Relaxed structures from a DFT study of Gd in place of Zr at the 180° domain wall on (100) in polar orthorhombic (Pca21) ZrO2

They can include metastable forms and reference structures, such as a clean host or a free molecule. Learned potentials proposed many of the starting structures, and made any amorphous part.

The defect with the wall at one place (GdO128Zr63, charge -1), relaxed in r2SCAN+rVV10:
192
Lattice="5.0826 5.0604 0 -5.0826 5.0604 0 -0.0706 -0.079 42.0612" pbc="T T T"
Zr 0.072 4.962 0.167
Zr 0.072 10.022 0.167
O -2.792 5.822 0.631
O 2.289 5.822 0.631
O -1.265 3.431 1.289
O -1.265 8.492 1.289
O 1.276 3.626 1.39
O 1.276 8.687 1.39
O -0.467 0.781 1.986
O -0.467 5.841 1.987
Zr -2.443 4.925 2.463
Zr 2.639 4.925 2.463
Zr 0.052 2.581 2.79
Zr 0.052 7.641 2.79
O -3.109 6.675 3.281
O 1.974 6.675 3.281
O -1.194 3.963 3.888
O 3.889 3.963 3.888
O -3.74 3.945 4.026
O 1.343 3.945 4.026
O -0.604 1.594 4.576
O -0.604 6.654 4.577
Zr -2.473 2.575 5.085
Zr -2.473 7.636 5.085
Zr 0.069 4.925 5.418
Zr 0.069 9.985 5.418
O -3.151 5.914 5.937
O 1.932 5.913 5.937
O -1.197 3.549 6.493
O -1.197 8.609 6.493
O 1.345 3.553 6.657
O 1.345 8.613 6.657
O -0.614 0.853 7.201
O -0.614 5.914 7.201
Zr -2.471 4.927 7.72
Zr 2.612 4.927 7.72
Zr 0.068 2.574 8.049
Zr 0.068 7.634 8.049
O -3.155 6.646 8.571
O 1.928 6.646 8.571
O -1.196 3.948 9.116
O 3.887 3.948 9.116
O -3.737 3.949 9.282
O 1.345 3.949 9.282
O -0.611 1.586 9.832
O -0.611 6.646 9.832
Zr -2.472 2.573 10.352
Zr -2.472 7.634 10.352
Zr 0.074 4.926 10.682
Zr 0.073 9.986 10.682
O -3.145 5.908 11.195
O 1.938 5.907 11.195
O -1.193 3.552 11.743
O -1.193 8.613 11.743
O 1.347 3.546 11.899
O 1.347 8.607 11.899
O -0.59 0.842 12.479
O -0.59 5.903 12.479
Zr -2.469 4.922 12.984
Zr 2.614 4.922 12.984
Zr 0.082 2.575 13.313
Zr 0.082 7.636 13.313
O -3.105 6.679 13.797
O 1.978 6.679 13.797
O -1.203 3.926 14.374
O 3.879 3.926 14.374
O -3.746 3.977 14.496
O 1.336 3.976 14.497
O -0.482 1.635 15.157
O -0.482 6.695 15.158
Zr -2.473 2.561 15.606
Zr -2.473 7.622 15.607
Zr -4.978 4.906 15.927
Zr 0.105 4.906 15.926
O -2.82 5.766 16.315
O 2.263 5.765 16.315
O 1.252 3.338 17.062
O -1.289 3.666 17.057
O 1.252 8.399 17.06
O -1.289 8.726 17.057
O 0.241 0.708 17.799
O 0.241 5.768 17.799
Zr -2.675 4.909 18.224
Zr 2.407 4.909 18.225
Zr -0.104 2.564 18.546
Zr -0.104 7.623 18.546
O -2.093 6.7 18.953
O 2.989 6.701 18.952
O -3.915 3.983 19.623
O 1.168 3.984 19.628
O -1.375 3.926 19.743
O 3.708 3.926 19.74
O 0.53 1.619 20.313
O 0.529 6.678 20.314
Zr -2.66 2.581 20.839
Zr 2.423 2.582 20.839
Zr -0.112 4.926 21.171
Zr -0.112 9.987 21.167
O -1.989 5.904 21.631
O 3.091 5.902 21.629
O 1.153 3.543 22.227
O 1.153 8.605 22.214
O -1.387 3.559 22.381
O -1.388 8.615 22.373
O 0.564 0.859 22.911
O 0.567 5.911 22.917
Zr -2.661 4.924 23.469
Zr 2.428 4.925 23.468
Zr -0.113 2.574 23.806
Zr -0.115 7.627 23.802
O -1.972 6.64 24.291
O 3.113 6.647 24.278
O -3.943 3.954 24.811
O 1.151 3.961 24.853
O -1.4 3.946 25.019
O 3.691 3.955 24.99
O 0.584 1.58 25.54
O 0.56 6.649 25.56
Zr -2.667 2.595 26.099
Zr 2.441 2.581 26.106
Zr 4.941 4.953 26.422
Zr -0.106 4.903 26.457
O 3.121 5.976 26.937
O -1.923 5.966 26.993
O 1.179 8.691 27.411
O 1.13 3.451 27.487
O 3.626 3.636 27.58
O -1.397 3.566 27.675
O 0.501 0.823 28.236
O 0.631 5.774 28.162
Zr 2.413 4.92 28.738
Zr -2.699 4.918 28.757
Gd -0.142 7.609 29.043
Zr -0.136 2.567 29.081
O -2.165 6.63 29.647
O 3.052 6.668 29.593
O 1.127 3.934 30.14
O -3.906 4.032 30.24
O -1.392 3.959 30.32
O 3.621 3.992 30.384
O 0.457 1.627 30.92
O 0.616 6.598 30.968
Zr -2.666 2.579 31.39
Zr 2.377 2.575 31.388
Zr -0.131 4.922 31.721
Zr 4.945 4.919 31.724
O -1.982 5.924 32.277
O 3.099 5.939 32.306
O 1.132 3.563 32.809
O 1.136 8.603 32.831
O -1.409 3.55 32.986
O -1.41 8.611 32.991
O 0.568 0.859 33.536
O 0.538 5.896 33.573
Zr -2.668 4.93 34.021
Zr 2.41 4.936 34.025
Zr -0.131 2.574 34.352
Zr -0.129 7.635 34.352
O -1.988 6.645 34.916
O 3.104 6.644 34.923
O 1.139 3.936 35.447
O -3.942 3.946 35.451
O -1.402 3.958 35.611
O 3.68 3.957 35.613
O 0.551 1.587 36.177
O 0.555 6.652 36.186
Zr -2.667 2.576 36.657
Zr 2.415 2.573 36.653
Zr -0.122 4.923 36.986
Zr -0.123 9.982 36.987
O -1.988 5.909 37.539
O 3.094 5.911 37.541
O 1.144 3.56 38.082
O 1.145 8.621 38.085
O -1.402 3.534 38.217
O -1.402 8.593 38.218
O 0.518 0.827 38.834
O 0.516 5.885 38.836
Zr -2.647 4.923 39.282
Zr 2.435 4.923 39.281
Zr -0.146 2.577 39.611
Zr -0.147 7.637 39.611
O -2.117 6.716 40.129
O 2.966 6.715 40.129
O -3.873 3.881 40.718
O 1.209 3.881 40.718
O -1.333 4.066 40.819
O 3.749 4.066 40.819
O 0.22 1.684 41.48
O 0.219 6.745 41.481
Zr -2.667 2.545 41.906
Zr 2.416 2.545 41.906

The defect with the wall at one place (GdO128Zr63, charge -1), relaxed in r2SCAN+rVV10:
192
Lattice="5.0826 5.0604 0 -5.0826 5.0604 0 -0.0706 -0.079 42.0612" pbc="T T T"
Zr 0.082 4.949 0.159
Zr 0.083 10.009 0.158
O -2.804 5.809 0.587
O 2.274 5.811 0.587
O -1.253 3.428 1.247
O -1.253 8.488 1.246
O 1.287 3.612 1.35
O 1.287 8.673 1.35
O -0.472 0.779 1.937
O -0.471 5.838 1.939
Zr -2.44 4.917 2.454
Zr 2.641 4.917 2.453
Zr 0.059 2.572 2.782
Zr 0.058 7.632 2.782
O -3.108 6.668 3.232
O 1.976 6.667 3.234
O 3.896 3.959 3.846
O -1.187 3.96 3.851
O -3.734 3.934 3.984
O 1.349 3.934 3.987
O -0.603 1.583 4.525
O -0.603 6.642 4.527
Zr -2.468 2.57 5.077
Zr -2.467 7.631 5.077
Zr 0.075 4.919 5.412
Zr 0.076 9.98 5.408
O -3.146 5.905 5.888
O 1.934 5.907 5.89
O -1.189 8.599 6.445
O -1.19 3.537 6.459
O 1.351 3.551 6.624
O 1.351 8.607 6.617
O -0.612 0.858 7.145
O -0.615 5.909 7.152
Zr -2.467 4.918 7.71
Zr 2.622 4.917 7.711
Zr 0.075 2.565 8.046
Zr 0.077 7.619 8.042
O -3.158 6.636 8.525
O 1.928 6.629 8.538
O 3.907 3.945 9.049
O -1.187 3.952 9.091
O -3.727 3.947 9.233
O 1.363 3.937 9.262
O -0.626 1.57 9.778
O -0.602 6.638 9.798
Zr -2.478 2.573 10.348
Zr -2.453 7.646 10.341
Zr -4.978 4.946 10.663
Zr 0.069 4.895 10.698
O -3.163 5.971 11.182
O 1.882 5.96 11.237
O -1.165 3.443 11.727
O -1.215 8.683 11.651
O -3.662 3.63 11.824
O 1.361 3.56 11.919
O -0.671 5.769 12.4
O -0.54 0.816 12.476
Zr -2.45 4.913 12.981
Zr 2.663 4.909 13
Zr 0.099 2.559 13.323
Gd 0.106 7.6 13.284
O -3.091 6.659 13.837
O 2.127 6.62 13.891
O -1.163 3.925 14.38
O 3.871 4.023 14.481
O -3.657 3.982 14.628
O 1.356 3.95 14.564
O -0.495 1.618 15.161
O -0.654 6.588 15.207
Zr -2.413 2.566 15.631
Zr -2.452 7.631 15.633
Zr -4.981 4.911 15.966
Zr 0.095 4.914 15.963
O 1.944 5.918 16.521
O -3.137 5.933 16.55
O -1.167 3.555 17.05
O -1.172 8.595 17.072
O 1.374 3.544 17.232
O 1.374 8.605 17.238
O -0.608 0.853 17.775
O -0.578 5.89 17.812
Zr -2.445 4.929 18.269
Zr 2.632 4.923 18.266
Zr 0.094 2.565 18.595
Zr 0.092 7.626 18.595
O -3.145 6.633 19.169
O 1.946 6.633 19.163
O -1.174 3.927 19.688
O 3.907 3.937 19.692
O -3.714 3.944 19.865
O 1.367 3.945 19.862
O -0.595 1.575 20.41
O -0.599 6.64 20.419
Zr -2.451 2.562 20.901
Zr -2.453 7.626 20.905
Zr -4.994 4.916 21.229
Zr 0.087 4.918 21.228
O -3.141 5.91 21.791
O 1.941 5.908 21.789
O -1.177 3.551 22.319
O -1.178 8.611 22.323
O 1.363 3.539 22.488
O 1.363 8.598 22.489
O -0.597 0.847 23.046
O -0.595 5.905 23.049
Zr -2.456 4.921 23.534
Zr 2.626 4.921 23.535
Zr 0.087 2.568 23.864
Zr 0.087 7.629 23.864
O -3.134 6.643 24.411
O 1.949 6.643 24.411
O -1.181 3.935 24.951
O 3.901 3.935 24.951
O -3.723 3.95 25.106
O 1.359 3.95 25.105
O -0.58 1.59 25.694
O -0.58 6.651 25.695
Zr -2.458 2.568 26.166
Zr -2.458 7.628 26.166
Zr -4.993 4.913 26.495
Zr 0.09 4.913 26.495
O -3.099 5.874 27.011
O 1.984 5.874 27.011
O -1.195 3.567 27.585
O -1.196 8.627 27.585
O 1.344 3.511 27.701
O 1.344 8.571 27.701
O -0.479 0.794 28.372
O -0.478 5.854 28.372
Zr -2.467 4.93 28.788
Zr 2.616 4.93 28.788
Zr 0.106 2.584 29.109
Zr 0.106 7.645 29.109
O -2.813 6.786 29.526
O 2.267 6.786 29.526
O -1.283 3.825 30.267
O 3.799 3.826 30.268
O -3.825 4.155 30.266
O 1.258 4.155 30.266
O 0.248 1.727 31.011
O 0.246 6.787 31.011
Zr -2.677 2.586 31.407
Zr 2.406 2.586 31.407
Zr -0.101 4.93 31.727
Zr -0.1 9.991 31.727
O -2.092 5.855 32.165
O 2.991 5.856 32.165
O 1.172 3.515 32.831
O 1.172 8.575 32.831
O -1.371 3.565 32.947
O -1.371 8.626 32.947
O 0.527 0.813 33.531
O 0.527 5.874 33.53
Zr -2.656 4.915 34.019
Zr 2.427 4.915 34.019
Zr -0.11 2.571 34.349
Zr -0.11 7.631 34.349
O -1.993 6.655 34.841
O 3.09 6.655 34.841
O -3.924 3.947 35.427
O 1.159 3.947 35.427
O -1.383 3.945 35.573
O 3.699 3.945 35.573
O 0.556 1.589 36.14
O 0.556 6.649 36.14
Zr -2.654 2.57 36.646
Zr 2.429 2.57 36.646
Zr -0.108 4.917 36.982
Zr -0.108 9.978 36.982
O -1.986 5.896 37.483
O 3.096 5.896 37.484
O 1.159 3.546 38.047
O 1.159 8.607 38.047
O -1.388 3.53 38.178
O -1.388 8.59 38.178
O 0.521 0.815 38.79
O 0.522 5.876 38.791
Zr -2.635 4.912 39.273
Zr 2.447 4.912 39.274
Zr -0.139 2.569 39.602
Zr -0.14 7.629 39.602
O -2.119 6.713 40.078
O 2.965 6.713 40.08
O -3.86 3.868 40.678
O 1.223 3.869 40.679
O -1.319 4.062 40.777
O 3.763 4.062 40.777
O 0.21 1.673 41.437
O 0.204 6.734 41.438
Zr -2.657 2.533 41.897
Zr 2.426 2.532 41.897

The defect with the wall at one place (GdO128Zr63, charge -1), relaxed in r2SCAN+rVV10:
192
Lattice="5.0826 5.0604 0 -5.0826 5.0604 0 -0.0706 -0.079 42.0612" pbc="T T T"
Zr 0.076 4.958 0.166
Zr 0.075 10.019 0.166
O -2.797 5.818 0.618
O 2.286 5.818 0.618
O -1.261 3.431 1.277
O -1.261 8.491 1.277
O 1.279 3.623 1.379
O 1.279 8.683 1.379
O -0.468 0.781 1.972
O -0.468 5.841 1.972
Zr -2.443 4.923 2.461
Zr 2.64 4.923 2.461
Zr 0.054 2.578 2.789
Zr 0.054 7.639 2.789
O -3.108 6.673 3.266
O 1.974 6.673 3.266
O -1.192 3.963 3.877
O 3.891 3.963 3.877
O -3.738 3.942 4.013
O 1.344 3.942 4.014
O -0.604 1.591 4.562
O -0.604 6.652 4.561
Zr -2.472 2.574 5.084
Zr -2.472 7.635 5.084
Zr 0.071 4.924 5.417
Zr 0.071 9.984 5.417
O -3.15 5.911 5.922
O 1.933 5.911 5.922
O -1.195 3.545 6.481
O -1.195 8.606 6.481
O 1.346 3.553 6.645
O 1.346 8.613 6.645
O -0.613 0.852 7.186
O -0.613 5.912 7.186
Zr -2.47 4.924 7.718
Zr 2.613 4.924 7.718
Zr 0.07 2.571 8.047
Zr 0.07 7.631 8.047
O -3.153 6.645 8.555
O 1.929 6.645 8.555
O -1.194 3.948 9.104
O 3.889 3.948 9.104
O -3.736 3.946 9.27
O 1.347 3.946 9.27
O -0.609 1.583 9.816
O -0.609 6.644 9.817
Zr -2.471 2.573 10.351
Zr -2.471 7.633 10.351
Zr 0.075 4.925 10.681
Zr 0.075 9.985 10.68
O -3.143 5.906 11.179
O 1.94 5.905 11.179
O -1.192 3.549 11.731
O -1.192 8.61 11.73
O 1.348 3.547 11.889
O 1.348 8.606 11.887
O -0.589 0.841 12.462
O -0.588 5.902 12.463
Zr -2.467 4.92 12.982
Zr 2.616 4.92 12.982
Zr 0.084 2.572 13.312
Zr 0.084 7.633 13.311
O -3.1 6.679 13.781
O 1.98 6.679 13.782
O -1.201 3.926 14.363
O 3.881 3.925 14.361
O -3.745 3.976 14.483
O 1.338 3.974 14.487
O -0.479 1.633 15.139
O -0.48 6.691 15.144
Zr -2.47 2.561 15.603
Zr -2.472 7.621 15.607
Zr -4.978 4.903 15.924
Zr 0.111 4.905 15.926
O -2.82 5.766 16.302
O 2.27 5.762 16.297
O -1.286 3.668 17.047
O 1.252 8.398 17.042
O -1.287 8.721 17.043
O 1.254 3.338 17.058
O 0.235 0.719 17.78
O 0.254 5.766 17.791
Zr -2.677 4.908 18.22
Zr 2.409 4.912 18.223
Zr -0.106 2.568 18.55
Zr -0.102 7.62 18.549
O -2.086 6.692 18.95
O 2.987 6.707 18.935
O -3.926 3.986 19.589
O 1.17 3.99 19.632
O -1.382 3.931 19.738
O 3.707 3.94 19.71
O 0.537 1.616 20.303
O 0.513 6.687 20.328
Zr -2.669 2.602 20.832
Zr 2.436 2.586 20.837
Zr -0.103 4.9 21.192
Zr 4.946 4.947 21.157
O 3.094 5.958 21.637
O -1.951 5.946 21.694
O 1.14 3.446 22.237
O 1.186 8.685 22.16
O 3.632 3.633 22.307
O -1.39 3.562 22.401
O 0.615 5.762 22.906
O 0.487 0.814 22.974
Zr -2.696 4.915 23.487
Zr 2.412 4.917 23.466
Zr -0.13 2.567 23.814
Gd -0.135 7.612 23.779
O 3.045 6.671 24.314
O -2.17 6.635 24.367
O 1.132 3.936 24.878
O -3.902 4.036 24.975
O -1.388 3.959 25.048
O 3.625 3.991 25.114
O 0.457 1.629 25.652
O 0.616 6.601 25.702
Zr -2.663 2.578 26.12
Zr 2.38 2.575 26.118
Zr -0.126 4.921 26.452
Zr -0.134 9.978 26.456
O -1.98 5.924 27.005
O 3.101 5.939 27.036
O 1.136 3.561 27.541
O 1.14 8.601 27.562
O -1.405 3.551 27.718
O -1.406 8.613 27.724
O 0.574 0.858 28.264
O 0.543 5.895 28.302
Zr -2.665 4.93 28.752
Zr 2.413 4.936 28.757
Zr -0.126 2.572 29.083
Zr -0.124 7.633 29.083
O -1.979 6.64 29.65
O 3.113 6.639 29.657
O -3.939 3.945 30.18
O 1.142 3.935 30.176
O -1.399 3.951 30.35
O 3.682 3.951 30.354
O 0.563 1.582 30.897
O 0.568 6.647 30.906
Zr -2.663 2.573 31.393
Zr 2.418 2.569 31.389
Zr -0.119 4.926 31.715
Zr -0.121 9.984 31.717
O -1.972 5.918 32.278
O 3.111 5.92 32.281
O 1.144 3.558 32.806
O 1.145 8.618 32.81
O -1.397 3.548 32.979
O -1.397 8.607 32.98
O 0.569 0.857 33.529
O 0.566 5.915 33.531
Zr -2.659 4.929 34.024
Zr 2.423 4.928 34.023
Zr -0.119 2.574 34.351
Zr -0.119 7.635 34.352
O -1.974 6.644 34.905
O 3.109 6.644 34.905
O -3.936 3.942 35.438
O 1.147 3.942 35.437
O -1.394 3.955 35.602
O 3.688 3.955 35.602
O 0.562 1.586 36.165
O 0.562 6.647 36.166
Zr -2.659 2.573 36.654
Zr 2.423 2.573 36.654
Zr -0.116 4.923 36.987
Zr -0.116 9.983 36.987
O -1.982 5.908 37.527
O 3.1 5.908 37.527
O 1.15 3.558 38.071
O 1.15 8.618 38.071
O -1.396 3.533 38.207
O -1.396 8.594 38.207
O 0.522 0.825 38.821
O 0.522 5.885 38.821
Zr -2.642 4.92 39.281
Zr 2.441 4.92 39.281
Zr -0.143 2.575 39.61
Zr -0.143 7.635 39.61
O -2.115 6.715 40.116
O 2.967 6.715 40.115
O -3.868 3.878 40.706
O 1.214 3.877 40.706
O -1.328 4.066 40.808
O 3.755 4.066 40.808
O 0.217 1.681 41.468
O 0.217 6.742 41.468
Zr -2.664 2.542 41.905
Zr 2.419 2.542 41.905

The defect with the wall at one place (GdO128Zr63, charge -1), relaxed in r2SCAN+rVV10:
192
Lattice="5.0826 5.0604 0 -5.0826 5.0604 0 -0.0706 -0.079 42.0612" pbc="T T T"
Zr 0.075 4.96 0.167
Zr 0.076 10.02 0.167
O -2.797 5.82 0.618
O 2.286 5.82 0.618
O -1.261 3.433 1.277
O -1.261 8.494 1.277
O 1.279 3.625 1.379
O 1.279 8.685 1.379
O -0.468 0.783 1.972
O -0.469 5.844 1.972
Zr -2.443 4.926 2.462
Zr 2.64 4.926 2.462
Zr 0.053 2.581 2.79
Zr 0.053 7.642 2.789
O -3.109 6.676 3.267
O 1.974 6.676 3.267
O -1.192 3.966 3.877
O 3.89 3.966 3.877
O -3.739 3.945 4.014
O 1.344 3.945 4.014
O -0.605 1.595 4.561
O -0.606 6.655 4.561
Zr -2.473 2.578 5.084
Zr -2.473 7.639 5.084
Zr 0.07 4.928 5.417
Zr 0.07 9.988 5.417
O -3.153 5.917 5.923
O 1.93 5.916 5.923
O -1.196 3.55 6.481
O -1.196 8.61 6.481
O 1.345 3.558 6.647
O 1.345 8.619 6.646
O -0.616 0.858 7.184
O -0.616 5.918 7.184
Zr -2.472 4.93 7.719
Zr 2.611 4.93 7.719
Zr 0.068 2.576 8.047
Zr 0.068 7.636 8.047
O -3.159 6.648 8.558
O 1.924 6.648 8.557
O -1.196 3.954 9.104
O 3.887 3.954 9.104
O -3.737 3.95 9.274
O 1.345 3.949 9.275
O -0.619 1.587 9.81
O -0.619 6.647 9.81
Zr -2.473 2.578 10.352
Zr -2.473 7.638 10.352
Zr 0.07 4.932 10.681
Zr 0.07 9.993 10.68
O -3.157 5.919 11.185
O 1.926 5.919 11.185
O -1.194 3.555 11.73
O -1.195 8.616 11.73
O 1.346 3.559 11.901
O 1.345 8.618 11.898
O -0.613 0.861 12.442
O -0.612 5.921 12.443
Zr -2.472 4.93 12.985
Zr 2.611 4.931 12.985
Zr 0.075 2.576 13.315
Zr 0.074 7.638 13.313
O -3.142 6.658 13.807
O 1.936 6.658 13.806
O -1.192 3.955 14.359
O 3.89 3.954 14.358
O -3.736 3.958 14.515
O 1.348 3.954 14.52
O -0.589 1.6 15.087
O -0.592 6.66 15.09
Zr -2.468 2.584 15.616
Zr -2.466 7.645 15.617
Zr -5.002 4.929 15.947
Zr 0.085 4.933 15.945
O -3.107 5.888 16.412
O 1.985 5.882 16.404
O -1.2 3.576 16.991
O -1.201 8.639 16.99
O 1.34 3.531 17.122
O 1.335 8.585 17.108
O -0.49 0.825 17.768
O -0.471 5.866 17.77
Zr -2.471 4.937 18.231
Zr 2.607 4.949 18.24
Zr 0.118 2.6 18.561
Zr 0.105 7.656 18.57
O -2.8 6.795 18.933
O 2.232 6.798 18.933
O -1.289 3.833 19.675
O 3.798 3.859 19.66
O -3.836 4.176 19.655
O 1.258 4.163 19.699
O 0.251 1.733 20.417
O 0.212 6.801 20.448
Zr -2.67 2.619 20.849
Zr 2.428 2.59 20.86
Zr -0.095 4.914 21.201
Zr 4.962 4.953 21.172
O -2.074 5.883 21.64
O 2.98 5.913 21.59
O 1.205 8.658 22.194
O 1.167 3.425 22.273
O 3.651 3.644 22.299
O -1.368 3.564 22.39
O 0.558 5.72 22.948
O 0.449 0.784 23.002
Zr -2.691 4.904 23.493
Zr 2.406 4.91 23.468
Zr -0.124 2.565 23.818
Gd -0.129 7.615 23.783
O -2.184 6.644 24.345
O 3.024 6.681 24.295
O 1.136 3.935 24.894
O -3.896 4.036 24.988
O -1.384 3.955 25.045
O 3.628 3.99 25.11
O 0.45 1.629 25.659
O 0.609 6.604 25.712
Zr -2.663 2.575 26.12
Zr 2.382 2.571 26.117
Zr -0.121 4.916 26.455
Zr -0.132 9.973 26.459
O -1.985 5.916 26.998
O 3.097 5.931 27.032
O 1.141 3.553 27.546
O 1.144 8.595 27.567
O -1.402 3.547 27.717
O -1.403 8.608 27.723
O 0.571 0.851 28.267
O 0.542 5.887 28.306
Zr -2.663 4.926 28.752
Zr 2.415 4.931 28.758
Zr -0.124 2.568 29.084
Zr -0.121 7.629 29.084
O -1.98 6.638 29.648
O 3.113 6.636 29.656
O -3.937 3.943 30.182
O 1.145 3.932 30.179
O -1.397 3.948 30.35
O 3.684 3.947 30.353
O 0.564 1.58 30.899
O 0.569 6.645 30.907
Zr -2.661 2.57 31.393
Zr 2.42 2.566 31.389
Zr -0.117 4.923 31.716
Zr -0.118 9.981 31.718
O -1.97 5.915 32.278
O 3.112 5.917 32.281
O 1.147 3.555 32.807
O 1.147 8.616 32.811
O -1.395 3.545 32.979
O -1.395 8.605 32.98
O 0.57 0.854 33.529
O 0.567 5.912 33.532
Zr -2.658 4.927 34.024
Zr 2.425 4.927 34.024
Zr -0.118 2.572 34.352
Zr -0.118 7.633 34.352
O -1.973 6.643 34.905
O 3.11 6.643 34.905
O -3.934 3.941 35.438
O 1.148 3.941 35.438
O -1.393 3.954 35.602
O 3.69 3.954 35.603
O 0.563 1.585 36.166
O 0.563 6.646 36.166
Zr -2.659 2.573 36.654
Zr 2.424 2.573 36.654
Zr -0.116 4.922 36.987
Zr -0.115 9.982 36.987
O -1.982 5.907 37.527
O 3.101 5.908 37.528
O 1.151 3.558 38.071
O 1.151 8.618 38.072
O -1.396 3.533 38.207
O -1.396 8.594 38.207
O 0.523 0.825 38.821
O 0.522 5.885 38.822
Zr -2.641 4.921 39.282
Zr 2.441 4.921 39.282
Zr -0.143 2.575 39.611
Zr -0.143 7.636 39.611
O -2.115 6.716 40.116
O 2.967 6.716 40.116
O -3.868 3.879 40.706
O 1.214 3.879 40.706
O -1.328 4.067 40.808
O 3.755 4.067 40.808
O 0.217 1.683 41.468
O 0.217 6.743 41.468
Zr -2.663 2.543 41.905
Zr 2.419 2.543 41.905

The defect with the wall at one place (GdO128Zr63, charge -1), relaxed in r2SCAN+rVV10:
192
Lattice="5.0826 5.0604 0 -5.0826 5.0604 0 -0.0706 -0.079 42.0612" pbc="T T T"
Zr 0.076 4.958 0.167
Zr 0.076 10.019 0.167
O -2.798 5.819 0.619
O 2.285 5.819 0.618
O -1.262 3.432 1.278
O -1.262 8.492 1.278
O 1.279 3.623 1.379
O 1.279 8.684 1.379
O -0.469 0.782 1.972
O -0.469 5.842 1.972
Zr -2.445 4.925 2.462
Zr 2.638 4.926 2.462
Zr 0.052 2.58 2.789
Zr 0.051 7.641 2.789
O -3.111 6.675 3.267
O 1.972 6.676 3.267
O -1.195 3.966 3.877
O 3.888 3.966 3.877
O -3.741 3.945 4.015
O 1.341 3.945 4.015
O -0.609 1.595 4.561
O -0.609 6.655 4.561
Zr -2.476 2.578 5.084
Zr -2.476 7.639 5.084
Zr 0.066 4.928 5.417
Zr 0.066 9.988 5.417
O -3.157 5.917 5.923
O 1.926 5.917 5.923
O -1.201 3.55 6.481
O -1.201 8.611 6.481
O 1.341 3.559 6.648
O 1.341 8.619 6.647
O -0.622 0.858 7.183
O -0.622 5.919 7.183
Zr -2.477 4.931 7.719
Zr 2.606 4.931 7.719
Zr 0.062 2.577 8.047
Zr 0.062 7.637 8.047
O -3.166 6.648 8.559
O 1.916 6.648 8.559
O -1.202 3.955 9.104
O 3.881 3.955 9.103
O -3.743 3.95 9.276
O 1.339 3.95 9.277
O -0.628 1.587 9.808
O -0.628 6.648 9.808
Zr -2.48 2.58 10.353
Zr -2.48 7.64 10.354
Zr 0.062 4.934 10.68
Zr 0.062 9.994 10.68
O -3.169 5.923 11.188
O 1.914 5.923 11.188
O -1.202 3.558 11.73
O -1.202 8.618 11.73
O 1.339 3.563 11.905
O 1.338 8.622 11.904
O -0.628 0.866 12.435
O -0.628 5.926 12.437
Zr -2.481 4.934 12.988
Zr 2.602 4.934 12.986
Zr 0.062 2.579 13.314
Zr 0.063 7.639 13.315
O -3.165 6.654 13.814
O 1.918 6.655 13.813
O -1.202 3.958 14.359
O 3.881 3.957 14.358
O -3.744 3.955 14.529
O 1.337 3.955 14.531
O -0.621 1.592 15.067
O -0.62 6.651 15.073
Zr -2.479 2.583 15.619
Zr -2.48 7.647 15.619
Zr -5.017 4.939 15.949
Zr 0.068 4.936 15.95
O -3.15 5.919 16.439
O 1.93 5.913 16.431
O -1.2 3.562 16.991
O -1.2 8.622 16.984
O 1.34 8.618 17.141
O 1.338 3.554 17.152
O -0.593 0.859 17.714
O -0.596 5.916 17.728
Zr -2.477 4.933 18.246
Zr 2.605 4.93 18.252
Zr 0.075 2.586 18.593
Zr 0.084 7.645 18.577
O 1.986 6.697 19.021
O -3.108 6.689 19.06
O -1.215 3.938 19.624
O 3.877 3.942 19.607
O -3.752 4.009 19.726
O 1.323 3.998 19.757
O -0.504 1.623 20.401
O -0.425 6.75 20.436
Zr -2.501 2.572 20.863
Zr -2.455 7.656 20.87
Zr -4.965 4.916 21.195
Zr 0.055 4.906 21.218
O -2.646 5.792 21.604
O 2.122 5.833 21.61
O 1.261 3.299 22.316
O -1.286 3.549 22.323
O 3.733 3.811 22.257
O 1.293 8.511 22.26
O 0.301 0.721 23.064
O 0.154 5.543 23.135
Zr -2.634 4.886 23.502
Zr 2.324 4.911 23.5
Zr -0.092 2.546 23.82
Gd -0.121 7.625 23.799
O 2.948 6.692 24.245
O -2.251 6.68 24.313
O 1.153 3.937 24.939
O -3.868 4.056 25.002
O -1.365 3.913 25.051
O 3.64 3.979 25.104
O 0.429 1.639 25.678
O 0.594 6.62 25.73
Zr -2.66 2.571 26.124
Zr 2.39 2.568 26.125
Zr -0.117 4.911 26.459
Zr -0.124 9.968 26.454
O -1.988 5.899 26.984
O 3.089 5.917 27.02
O 1.149 3.545 27.557
O 1.154 8.587 27.573
O -1.394 3.542 27.721
O -1.394 8.601 27.721
O 0.572 0.842 28.271
O 0.541 5.877 28.31
Zr -2.658 4.919 28.753
Zr 2.421 4.924 28.757
Zr -0.116 2.563 29.086
Zr -0.113 7.624 29.086
O -1.978 6.635 29.643
O 3.115 6.633 29.653
O -3.929 3.939 30.185
O 1.152 3.929 30.183
O -1.39 3.943 30.351
O 3.692 3.942 30.352
O 0.569 1.577 30.901
O 0.572 6.642 30.91
Zr -2.655 2.566 31.393
Zr 2.427 2.562 31.389
Zr -0.111 4.917 31.717
Zr -0.112 9.976 31.718
O -1.966 5.909 32.277
O 3.117 5.911 32.28
O 1.153 3.55 32.809
O 1.153 8.611 32.812
O -1.389 3.541 32.98
O -1.39 8.6 32.98
O 0.574 0.849 33.531
O 0.572 5.907 33.533
Zr -2.652 4.923 34.024
Zr 2.43 4.922 34.024
Zr -0.113 2.568 34.352
Zr -0.113 7.628 34.352
O -1.969 6.639 34.905
O 3.114 6.639 34.906
O -3.93 3.938 35.439
O 1.153 3.937 35.439
O -1.389 3.95 35.602
O 3.694 3.95 35.602
O 0.567 1.582 36.167
O 0.567 6.643 36.167
Zr -2.655 2.57 36.654
Zr 2.428 2.57 36.654
Zr -0.112 4.919 36.987
Zr -0.112 9.979 36.987
O -1.978 5.904 37.528
O 3.104 5.904 37.528
O 1.154 3.555 38.072
O 1.154 8.615 38.072
O -1.393 3.53 38.207
O -1.393 8.591 38.207
O 0.525 0.822 38.822
O 0.525 5.882 38.822
Zr -2.639 4.918 39.282
Zr 2.444 4.918 39.282
Zr -0.141 2.573 39.61
Zr -0.141 7.633 39.611
O -2.114 6.714 40.116
O 2.969 6.714 40.116
O -3.867 3.877 40.707
O 1.215 3.877 40.707
O -1.327 4.065 40.808
O 3.756 4.065 40.808
O 0.218 1.681 41.468
O 0.218 6.742 41.469
Zr -2.663 2.542 41.905
Zr 2.419 2.542 41.905
